Relaxed structures from a DFT study of Cr on Ga's site in GaN (P63mc)

They can include metastable forms and reference structures, such as a clean host or a free molecule. Learned potentials proposed many of the starting structures, and made any amorphous part.

A periodic cell (CrGa149N150, net moment 3 μB), relaxed in HSEsol:
300
Lattice="15.8109 0 0 -7.9054 13.6926 0 0 0 15.4283" pbc="T T T"
Ga 0 1.826 0
Ga 3.163 1.827 -0.001
Ga 6.325 1.827 -0.001
Ga 9.485 1.825 0
Ga 12.648 1.825 0.001
Ga -1.58 4.564 0
Ga 1.582 4.565 -0.001
Ga 0 7.302 0
Ga 3.163 7.303 -0.001
Ga -1.583 10.04 -0.001
Ga 1.579 10.041 0
Ga 4.742 10.041 0
Ga -6.325 12.782 0
Ga -3.163 12.781 0
Ga -0.002 12.779 0
Ga 3.16 12.779 0
Ga 6.323 12.78 0.001
N 0 1.826 1.939
N 3.162 1.827 1.939
N 6.324 1.827 1.938
N 9.485 1.825 1.939
N 12.648 1.825 1.939
N -1.581 4.564 1.939
N 1.581 4.564 1.939
N 4.744 4.565 1.938
N 7.906 4.567 1.936
N 11.067 4.565 1.937
N -3.164 7.302 1.937
N 0 7.302 1.939
N 3.163 7.303 1.938
N 6.327 7.302 1.936
N 9.487 7.304 1.936
N -4.745 10.041 1.937
N -1.583 10.041 1.939
N 1.579 10.041 1.939
N 4.742 10.041 1.939
N 7.906 10.041 1.937
N -6.325 12.781 1.939
N -3.163 12.78 1.939
N -0.002 12.779 1.939
N 3.16 12.779 1.939
N 6.323 12.78 1.939
Ga 1.581 0.914 2.571
Ga 4.743 0.914 2.57
Ga 7.904 0.912 2.57
Ga 11.066 0.912 2.57
Ga 14.229 0.913 2.571
Ga 0 3.652 2.571
Ga 3.163 3.652 2.571
Ga 6.325 3.653 2.569
Ga 9.486 3.652 2.568
Ga 12.648 3.651 2.569
Ga -1.582 6.39 2.57
Ga 1.581 6.39 2.57
Ga 4.745 6.391 2.569
Ga 7.907 6.392 2.572
Ga 11.066 6.39 2.571
Ga -3.164 9.128 2.57
Ga -0.002 9.128 2.571
Ga 3.161 9.128 2.57
Ga 6.324 9.128 2.568
Ga 9.486 9.128 2.571
Ga -4.744 11.867 2.57
Ga -1.583 11.866 2.571
Ga 1.579 11.866 2.571
Ga 4.742 11.867 2.57
Ga 7.905 11.868 2.569
N 1.581 0.914 4.51
N 4.743 0.913 4.51
N 7.904 0.912 4.51
N 11.066 0.912 4.509
N 14.23 0.913 4.509
N 0 3.652 4.51
N 3.163 3.652 4.51
N 6.325 3.653 4.509
N 9.486 3.65 4.508
N 12.649 3.65 4.508
N -1.582 6.389 4.51
N 1.581 6.39 4.51
N 4.744 6.391 4.509
N 7.908 6.392 4.514
N 11.066 6.389 4.513
N -3.165 9.127 4.511
N -0.003 9.128 4.51
N 3.16 9.128 4.51
N 6.322 9.129 4.508
N 9.485 9.128 4.513
N -4.745 11.867 4.51
N -1.583 11.866 4.51
N 1.579 11.866 4.51
N 4.741 11.867 4.509
N 7.904 11.868 4.508
Ga -0.001 1.826 5.142
Ga 3.162 1.827 5.142
Ga 6.324 1.826 5.141
Ga 9.485 1.824 5.141
Ga 12.648 1.824 5.141
Ga -1.582 4.563 5.142
Ga 1.581 4.564 5.142
Ga 4.744 4.565 5.142
Ga 7.907 4.564 5.141
Ga 11.067 4.561 5.139
Ga -3.163 7.302 5.143
Ga -0.001 7.302 5.142
Ga 3.162 7.303 5.141
Ga 6.324 7.304 5.141
Ga -4.745 10.042 5.143
Ga -1.584 10.04 5.143
Ga 1.579 10.041 5.142
Ga 4.741 10.042 5.141
Ga 7.902 10.044 5.139
Ga -6.326 12.781 5.142
Ga -3.163 12.78 5.142
Ga -0.002 12.779 5.142
Ga 3.16 12.779 5.142
Ga 6.322 12.78 5.141
Ga 9.489 7.305 5.152
N -0.001 1.826 7.081
N 3.162 1.827 7.081
N 6.324 1.827 7.081
N 9.485 1.822 7.08
N 12.647 1.822 7.079
N -1.581 4.562 7.081
N 1.582 4.564 7.081
N 4.745 4.566 7.081
N 7.908 4.564 7.082
N 11.068 4.554 7.077
N -3.162 7.3 7.084
N 0 7.302 7.081
N 3.163 7.303 7.081
N 6.325 7.306 7.082
N 9.493 7.307 7.102
N -4.746 10.044 7.084
N -1.586 10.039 7.083
N 1.577 10.04 7.081
N 4.739 10.042 7.08
N 7.897 10.048 7.077
N -6.327 12.781 7.081
N -3.164 12.781 7.081
N -0.004 12.778 7.081
N 3.158 12.778 7.081
N 6.32 12.781 7.079
Ga 1.581 0.915 7.714
Ga 4.743 0.914 7.713
Ga 7.904 0.911 7.713
Ga 11.066 0.91 7.713
Ga 14.229 0.913 7.713
Ga 9.488 3.646 7.714
Ga 12.651 3.645 7.715
Ga 0.001 3.651 7.714
Ga 3.164 3.653 7.714
Ga 6.326 3.652 7.714
Ga -1.579 6.387 7.714
Ga 1.582 6.39 7.713
Ga 4.744 6.391 7.714
Ga 7.903 6.389 7.71
Ga 11.079 6.372 7.717
Ga -3.168 9.126 7.716
Ga -0.004 9.127 7.714
Ga 3.159 9.129 7.713
Ga 6.32 9.133 7.714
Ga 9.477 9.148 7.717
Ga -4.745 11.871 7.714
Ga -1.585 11.865 7.714
Ga 1.578 11.865 7.713
Ga 4.74 11.868 7.713
Ga 7.9 11.873 7.715
N 1.583 0.918 9.653
N 4.745 0.917 9.653
N 7.902 0.908 9.652
N 11.066 0.908 9.653
N 14.231 0.914 9.651
N 9.489 3.639 9.652
N 12.663 3.628 9.652
N 0.005 3.651 9.653
N 3.167 3.655 9.653
N 6.33 3.654 9.653
N 11.104 6.323 9.657
N -1.573 6.386 9.653
N 1.585 6.39 9.653
N 4.748 6.394 9.653
N 7.911 6.393 9.655
N -3.176 9.121 9.656
N -0.006 9.126 9.653
N 3.156 9.129 9.652
N 6.315 9.137 9.652
N 9.447 9.195 9.657
N -4.743 11.877 9.653
N -1.586 11.863 9.653
N 1.576 11.864 9.653
N 4.738 11.869 9.653
N 7.892 11.891 9.652
Cr 9.51 7.317 10.236
Ga 0 1.826 10.285
Ga 3.164 1.829 10.285
Ga 6.326 1.828 10.285
Ga 9.484 1.817 10.285
Ga 12.651 1.814 10.287
Ga 11.08 4.527 10.292
Ga -1.579 4.558 10.285
Ga 1.584 4.565 10.285
Ga 4.749 4.568 10.284
Ga 7.917 4.564 10.284
Ga -3.155 7.289 10.288
Ga 0.004 7.301 10.286
Ga 3.165 7.304 10.285
Ga 6.33 7.313 10.284
Ga -1.59 10.037 10.285
Ga 1.575 10.04 10.285
Ga 4.734 10.044 10.285
Ga -4.751 10.055 10.288
Ga 7.879 10.071 10.292
Ga -6.329 12.785 10.285
Ga -3.162 12.785 10.286
Ga -0.005 12.776 10.285
Ga 3.156 12.777 10.285
Ga 6.315 12.788 10.287
N 0 1.826 12.225
N 3.163 1.828 12.224
N 6.325 1.828 12.224
N 9.485 1.822 12.225
N 12.648 1.821 12.227
N -1.58 4.562 12.225
N 1.583 4.565 12.224
N 4.746 4.566 12.224
N 7.91 4.565 12.222
N 11.072 4.552 12.229
N -3.158 7.301 12.225
N 0.002 7.302 12.225
N 3.164 7.303 12.224
N 6.326 7.307 12.222
N 9.499 7.311 12.184
N -4.743 10.047 12.225
N -1.584 10.04 12.224
N 1.578 10.04 12.224
N 4.739 10.042 12.225
N 7.897 10.051 12.229
N -6.326 12.783 12.225
N -3.163 12.782 12.225
N -0.003 12.778 12.224
N 3.159 12.778 12.225
N 6.32 12.782 12.227
Ga 7.915 6.396 12.837
Ga 11.069 6.383 12.843
Ga 9.481 9.134 12.843
Ga 1.582 0.915 12.856
Ga 4.744 0.915 12.857
Ga 7.904 0.911 12.857
Ga 11.066 0.911 12.858
Ga 14.23 0.913 12.859
Ga 9.487 3.648 12.857
Ga 12.653 3.646 12.86
Ga 0.002 3.651 12.856
Ga 3.165 3.653 12.856
Ga 6.327 3.654 12.855
Ga -1.578 6.387 12.858
Ga 1.583 6.39 12.857
Ga 4.747 6.392 12.855
Ga -3.165 9.127 12.855
Ga -0.003 9.127 12.856
Ga 3.16 9.129 12.857
Ga 6.321 9.131 12.857
Ga -4.745 11.871 12.858
Ga -1.584 11.866 12.856
Ga 1.578 11.866 12.857
Ga 4.74 11.868 12.858
Ga 7.903 11.874 12.86
N 1.582 0.914 14.796
N 4.744 0.914 14.796
N 7.904 0.912 14.796
N 11.067 0.912 14.797
N 14.23 0.913 14.798
N 0.001 3.652 14.796
N 3.164 3.653 14.795
N 6.326 3.653 14.795
N 9.486 3.65 14.796
N 12.65 3.65 14.799
N -1.581 6.389 14.797
N 1.582 6.39 14.796
N 4.745 6.391 14.795
N 7.91 6.393 14.782
N 11.066 6.39 14.787
N -3.164 9.128 14.795
N -0.002 9.128 14.796
N 3.161 9.129 14.796
N 6.323 9.129 14.796
N 9.485 9.128 14.787
N -4.744 11.868 14.797
N -1.583 11.866 14.796
N 1.579 11.866 14.796
N 4.742 11.867 14.797
N 7.905 11.869 14.799
Ga 4.745 4.565 15.427
Ga 7.907 4.568 15.423
Ga 11.068 4.565 15.425
Ga -3.164 7.301 15.425
Ga 6.328 7.303 15.423
Ga 9.488 7.304 15.423
Ga -4.746 10.041 15.425
Ga 7.906 10.042 15.425

A periodic cell (CrGa149N150, charge -1, net moment 4 μB), relaxed in HSEsol:
300
Lattice="15.8109 0 0 -7.9054 13.6926 0 0 0 15.4283" pbc="T T T"
Ga 6.33 1.827 0.002
Ga 9.479 1.827 0.002
Ga 7.905 4.566 0
Ga -3.167 7.308 0.002
Ga 3.166 7.308 0.002
Ga 6.325 7.302 0
Ga 9.485 7.302 0
Ga -4.742 10.035 0.002
Ga 4.74 10.035 0.002
N 3.169 1.826 1.941
N 6.327 1.827 1.943
N 9.482 1.827 1.943
N 12.64 1.826 1.941
N -1.586 4.571 1.941
N 1.584 4.571 1.941
N 4.744 4.565 1.94
N 7.905 4.565 1.941
N 11.065 4.565 1.94
N -3.166 7.305 1.943
N -0.001 7.304 1.939
N 3.164 7.305 1.943
N 6.325 7.302 1.941
N 9.485 7.302 1.941
N -4.743 10.038 1.943
N -1.582 10.041 1.94
N 1.581 10.041 1.94
N 4.742 10.038 1.943
N 7.905 10.04 1.94
N -6.321 12.773 1.941
N -3.162 12.779 1.939
N -0.001 12.78 1.94
N 3.16 12.779 1.939
N 6.32 12.773 1.941
N -0.001 1.826 1.998
Ga 1.574 0.917 2.561
Ga 4.741 0.914 2.568
Ga 7.905 0.913 2.572
Ga 11.068 0.914 2.568
Ga 14.235 0.917 2.561
Ga -0.001 3.644 2.561
Ga 3.157 3.649 2.565
Ga 12.652 3.649 2.565
Ga 6.323 3.652 2.57
Ga 9.487 3.652 2.57
Ga -1.582 6.389 2.568
Ga 1.581 6.388 2.568
Ga 4.742 6.389 2.57
Ga 7.905 6.39 2.571
Ga 11.067 6.389 2.57
Ga -3.163 9.128 2.572
Ga -0.001 9.127 2.568
Ga 3.162 9.128 2.572
Ga 6.324 9.129 2.57
Ga 9.485 9.129 2.57
Ga -4.745 11.868 2.568
Ga -1.583 11.868 2.568
Ga 1.581 11.868 2.568
Ga 4.744 11.868 2.568
Ga 7.905 11.872 2.565
N 1.587 0.909 4.515
N 4.745 0.912 4.511
N 7.905 0.912 4.513
N 11.064 0.912 4.511
N 14.222 0.909 4.516
N -0.001 3.659 4.516
N 3.162 3.652 4.511
N 6.324 3.652 4.511
N 9.485 3.652 4.511
N 12.647 3.652 4.511
N -1.583 6.393 4.511
N 1.581 6.393 4.511
N 4.743 6.39 4.511
N 7.905 6.39 4.512
N 11.066 6.39 4.511
N -3.162 9.129 4.513
N -0.001 9.13 4.51
N 3.161 9.129 4.513
N 6.324 9.128 4.511
N 9.486 9.128 4.511
N -4.742 11.865 4.511
N -1.581 11.867 4.51
N 1.58 11.867 4.51
N 4.74 11.865 4.511
N 7.905 11.866 4.511
Ga -0.001 1.826 5.126
Ga 3.161 1.824 5.14
Ga 6.323 1.826 5.141
Ga 9.486 1.826 5.141
Ga 12.649 1.824 5.14
Ga -1.58 4.564 5.14
Ga 1.579 4.564 5.14
Ga 4.741 4.563 5.14
Ga 7.905 4.564 5.142
Ga 11.068 4.563 5.14
Ga -3.162 7.303 5.141
Ga -0.001 7.303 5.14
Ga 3.161 7.303 5.141
Ga 6.324 7.303 5.142
Ga 9.486 7.303 5.142
Ga -4.744 10.042 5.141
Ga -1.581 10.042 5.142
Ga 1.58 10.042 5.142
Ga 4.743 10.042 5.141
Ga 7.905 10.043 5.14
Ga -6.324 12.781 5.14
Ga -3.163 12.78 5.14
Ga -0.001 12.779 5.142
Ga 3.161 12.78 5.14
Ga 6.323 12.781 5.14
N -0.001 1.826 7.074
N 3.163 1.826 7.081
N 6.324 1.826 7.081
N 9.485 1.826 7.081
N 12.647 1.826 7.081
N -1.582 4.565 7.081
N 1.581 4.565 7.081
N 4.744 4.565 7.08
N 7.905 4.565 7.082
N 11.065 4.565 7.08
N -3.164 7.303 7.081
N -0.001 7.304 7.08
N 3.162 7.303 7.081
N 6.324 7.303 7.082
N 9.486 7.303 7.082
N -4.744 10.04 7.081
N -1.581 10.042 7.082
N 1.58 10.042 7.082
N 4.743 10.04 7.081
N 7.905 10.04 7.08
N -6.324 12.779 7.081
N -3.162 12.779 7.08
N -0.001 12.779 7.082
N 3.16 12.779 7.08
N 6.323 12.779 7.081
Ga 1.578 0.915 7.711
Ga 4.742 0.913 7.712
Ga 7.905 0.913 7.714
Ga 11.067 0.913 7.712
Ga 14.232 0.915 7.711
Ga -0.001 3.648 7.711
Ga 3.162 3.652 7.71
Ga 6.323 3.651 7.713
Ga 9.486 3.651 7.713
Ga 12.648 3.652 7.71
Ga -1.581 6.39 7.712
Ga 1.58 6.39 7.712
Ga 4.742 6.39 7.713
Ga 7.905 6.39 7.714
Ga 11.067 6.39 7.713
Ga -3.163 9.128 7.714
Ga -0.001 9.128 7.715
Ga 3.162 9.128 7.714
Ga 6.324 9.129 7.713
Ga 9.486 9.129 7.713
Ga -4.744 11.867 7.712
Ga -1.582 11.867 7.715
Ga 1.581 11.867 7.715
Ga 4.742 11.867 7.712
Ga 7.905 11.867 7.71
N 4.745 0.912 9.649
N 11.065 0.912 9.649
N 3.164 3.653 9.646
N 12.646 3.653 9.646
N -1.582 6.392 9.649
N 1.58 6.392 9.649
N -4.742 11.866 9.649
N 4.74 11.866 9.649
N 7.905 11.864 9.646
N 1.579 0.914 9.651
N 7.905 0.913 9.652
N 14.231 0.914 9.651
N -0.001 3.649 9.651
N 6.324 3.652 9.652
N 9.485 3.652 9.652
N 4.743 6.39 9.652
N 7.905 6.39 9.653
N 11.067 6.39 9.652
N -3.163 9.129 9.652
N -0.001 9.129 9.654
N 3.161 9.129 9.652
N 6.324 9.128 9.652
N 9.486 9.128 9.652
N -1.582 11.867 9.654
N 1.58 11.867 9.654
Ga -0.001 1.826 10.303
Ga 3.162 1.827 10.281
Ga 6.323 1.825 10.286
Ga 9.487 1.825 10.286
Ga 12.647 1.827 10.281
Ga -1.583 4.564 10.281
Ga 1.582 4.564 10.281
Ga 4.742 4.564 10.286
Ga 7.905 4.564 10.286
Ga 11.068 4.564 10.286
Ga -3.162 7.302 10.286
Ga -0.001 7.301 10.288
Ga 3.161 7.302 10.286
Ga 6.323 7.303 10.286
Ga 9.486 7.303 10.286
Ga -4.744 10.042 10.286
Ga -1.582 10.041 10.287
Ga 1.581 10.041 10.287
Ga 4.743 10.042 10.286
Ga 7.905 10.042 10.286
Ga -6.326 12.779 10.281
Ga -3.164 12.781 10.288
Ga -0.001 12.78 10.287
Ga 3.163 12.781 10.288
Ga 6.324 12.779 10.281
N -0.001 1.826 12.246
N 3.171 1.83 12.211
N 6.326 1.827 12.222
N 9.484 1.827 12.222
N 12.639 1.83 12.211
N -1.59 4.57 12.211
N 1.589 4.57 12.211
N 4.745 4.566 12.223
N 7.905 4.565 12.224
N 11.064 4.566 12.223
N -3.165 7.304 12.222
N -0.001 7.302 12.225
N 3.163 7.304 12.222
N 6.324 7.303 12.224
N 9.485 7.303 12.224
N -4.744 10.039 12.222
N -1.582 10.041 12.225
N 1.58 10.041 12.225
N 4.742 10.039 12.222
N 7.905 10.038 12.223
N -6.324 12.77 12.211
N -3.163 12.78 12.225
N -0.001 12.78 12.225
N 3.162 12.78 12.225
N 6.323 12.77 12.211
Ga 1.599 0.903 12.866
Ga 4.742 0.916 12.863
Ga 7.905 0.914 12.859
Ga 11.068 0.916 12.863
Ga 14.211 0.902 12.866
Ga -0.001 3.672 12.866
Ga 3.159 3.65 12.857
Ga 6.323 3.651 12.858
Ga 9.486 3.651 12.858
Ga 12.65 3.65 12.857
Ga -1.584 6.388 12.863
Ga 1.582 6.388 12.863
Ga 4.742 6.39 12.858
Ga 7.905 6.39 12.857
Ga 11.068 6.39 12.858
Ga -3.164 9.128 12.859
Ga -0.001 9.127 12.859
Ga 3.163 9.128 12.859
Ga 6.324 9.129 12.858
Ga 9.486 9.129 12.858
Ga -4.747 11.866 12.863
Ga -1.583 11.868 12.859
Ga 1.582 11.868 12.859
Ga 4.745 11.866 12.863
Ga 7.905 11.87 12.857
N 1.698 0.845 14.762
N 14.112 0.845 14.762
N 4.771 0.914 14.797
N 7.905 0.913 14.796
N 11.038 0.914 14.797
N 3.169 3.656 14.793
N 6.327 3.654 14.797
N 9.482 3.654 14.797
N 12.641 3.656 14.793
N 0 3.787 14.762
N -1.597 6.414 14.797
N 1.596 6.414 14.797
N 4.747 6.392 14.797
N 7.905 6.39 14.796
N 11.063 6.392 14.797
N -3.163 9.128 14.796
N -0.001 9.131 14.797
N 3.162 9.129 14.796
N 6.324 9.124 14.797
N 9.485 9.124 14.797
N -4.731 11.842 14.797
N 4.729 11.842 14.797
N -1.58 11.866 14.797
N 1.578 11.866 14.797
N 7.905 11.859 14.793
Cr -0.001 1.826 15.423
Ga 3.165 1.82 15.422
Ga 12.644 1.82 15.423
Ga -1.578 4.57 15.422
Ga 1.578 4.571 15.422
Ga 4.741 4.563 15.427
Ga 11.069 4.563 15.427
Ga -0.001 7.299 15.423
Ga -1.582 10.041 15.427
Ga 1.581 10.041 15.427
Ga 7.905 10.043 15.427
Ga -6.318 12.78 15.422
Ga -3.167 12.782 15.423
Ga -0.001 12.781 15.427
Ga 3.165 12.782 15.423
Ga 6.317 12.779 15.423
